Relaxed surfaces of TiCrC2 (R-3m)

Miller indices refer to the conventional cell with roughly a = 3.0 Å, c = 14.4 Å. A slab's termination, or an adsorbate's site, needn't be the most stable one. Unless it was free, the lattice is the bulk crystal's, which may come from another functional.

A (10-14) slab (10 C, 5 Cr and 5 Ti atoms, net moment 3.2 μB), relaxed in RPBE:
20
Lattice="3.0104 0 0 0 5.9601 0 0 0 23.2436" pbc="T T F"
Ti 1.505 1.439 7.45
C 0 3.021 7.351
C 0 5.85 7.37
Cr 1.505 4.43 7.598
C 1.505 1.397 9.513
C 1.505 4.472 9.465
Cr 0 5.954 9.54
Ti 0 2.894 9.566
C 0 0.016 11.584
Cr 1.505 1.46 11.622
Ti 1.505 4.44 11.622
C 0 2.903 11.66
Ti 0 0.025 13.678
C 1.505 1.522 13.731
Cr 0 2.925 13.704
C 1.505 4.407 13.779
Cr 1.505 4.449 15.646
Ti 1.505 1.48 15.794
C 0 3.029 15.874
C 0 5.858 15.893

A (10-14) slab with H added as an adsorbate (20 C, 10 Cr, 1 H and 10 Ti atoms, net moment 3.8 μB), relaxed in RPBE with the first 24 atoms held:
41
Lattice="-6.0207 0 0 -3.0104 -5.9601 0 0 0 23.2436" pbc="T T F"
C -6.021 -2.939 6.101
C -3.01 -2.939 6.101
C -6.021 -0.11 6.12
C -3.01 -0.11 6.12
Ti -7.526 -4.521 6.2
Ti -4.516 -4.521 6.2
Cr -4.516 -1.53 6.348
Cr -1.505 -1.53 6.348
C -4.516 -1.488 8.215
C -1.505 -1.488 8.215
C -7.526 -4.563 8.263
C -4.516 -4.563 8.263
Ti -6.021 -3.066 8.316
Ti -3.01 -3.066 8.316
Cr -6.021 -0.006 8.29
Cr -3.01 -0.006 8.29
C -6.021 -5.944 10.334
C -3.01 -5.944 10.334
Cr -7.526 -4.501 10.372
Cr -4.516 -4.501 10.372
C -6.021 -3.057 10.41
C -3.01 -3.057 10.41
Ti -4.516 -1.521 10.372
Ti -1.505 -1.521 10.372
Ti -6.021 -5.944 12.449
Ti -3.01 -5.917 12.407
Cr -6.022 -3.03 12.434
C -7.528 -4.435 12.472
C -4.515 -4.435 12.471
Cr -3.012 -2.995 12.477
C -4.531 -1.538 12.508
C -1.491 -1.538 12.507
Cr -4.641 -1.551 14.357
Cr -1.38 -1.549 14.357
Ti -7.556 -4.44 14.518
Ti -4.487 -4.441 14.518
C -6.021 -2.941 14.631
C -3.012 -2.909 14.635
C -6.021 -0.099 14.625
C -3.012 -0.136 14.76
H -3.007 -0.014 15.874

A (10-14) slab (20 C, 10 Cr and 10 Ti atoms, net moment 4.5 μB), relaxed in RPBE with the first 24 atoms held:
40
Lattice="-6.0207 0 0 -3.0104 -5.9601 0 0 0 23.2436" pbc="T T F"
C -6.021 -2.939 6.101
C -3.01 -2.939 6.101
C -6.021 -0.11 6.12
C -3.01 -0.11 6.12
Ti -7.526 -4.521 6.2
Ti -4.516 -4.521 6.2
Cr -4.516 -1.53 6.348
Cr -1.505 -1.53 6.348
C -4.516 -1.488 8.215
C -1.505 -1.488 8.215
C -7.526 -4.563 8.263
C -4.516 -4.563 8.263
Ti -6.021 -3.066 8.316
Ti -3.01 -3.066 8.316
Cr -6.021 -0.006 8.29
Cr -3.01 -0.006 8.29
C -6.021 -5.944 10.334
C -3.01 -5.944 10.334
Cr -7.526 -4.501 10.372
Cr -4.516 -4.501 10.372
C -6.021 -3.057 10.41
C -3.01 -3.057 10.41
Ti -4.516 -1.521 10.372
Ti -1.505 -1.521 10.372
Ti -6.021 -5.938 12.432
Ti -3.01 -5.931 12.425
C -7.526 -4.438 12.481
C -4.516 -4.438 12.481
Cr -6.021 -3.041 12.451
Cr -3.01 -3.03 12.46
C -4.519 -1.552 12.529
C -1.502 -1.552 12.529
Cr -4.536 -1.51 14.396
Cr -1.484 -1.509 14.396
Ti -7.525 -4.479 14.545
Ti -4.517 -4.479 14.545
C -6.021 -2.933 14.622
C -3.01 -2.928 14.624
C -6.021 -0.1 14.641
C -3.01 -0.106 14.645
